Relaxed crystal structures

GdB2C (P42/mbc), relaxed in r2SCAN:
{"group": "P4_2/mbc", "cell": {"a": 6.806, "c": 7.644}, "sites": [["Gd", "8g", 0.3101, 0.8101, 0.25], ["B", "8h", 0.0955, 0.5975, 0], ["B", "8h", 0.9655, 0.1505, 0], ["C", "8h", 0.1774, 0.0411, 0]]}

GdBeC2 (P42/mbc), relaxed in r2SCAN:
{"group": "P4_2/mbc", "cell": {"a": 6.797, "c": 7.673}, "sites": [["Gd", "8g", 0.3052, 0.8052, 0.25], ["C", "8h", 0.0803, 0.5853, 0], ["Be", "8h", 0.9741, 0.1485, 0], ["C", "8h", 0.2061, 0.0372, 0]]}

GdB2C (Pbam), relaxed in r2SCAN:
{"group": "Pbam", "cell": {"a": 6.849, "b": 6.74, "c": 3.827}, "sites": [["Gd", "4h", 0.3072, 0.8141, 0.5], ["B", "4g", 0.0947, 0.5972, 0], ["B", "4g", 0.9677, 0.1511, 0], ["C", "4g", 0.1775, 0.0424, 0]]}

GdB2C (R-3m), relaxed in r2SCAN:
{"group": "R-3m", "cell": {"a": 6.609, "c": 11.013}, "sites": [["Gd", "3a", 0, 0, 0], ["Gd", "6c", 0, 0, 0.3092], ["B", "18g", 0.2756, 0, 0.5], ["C", "9d", 0.5, 0, 0.5]]}
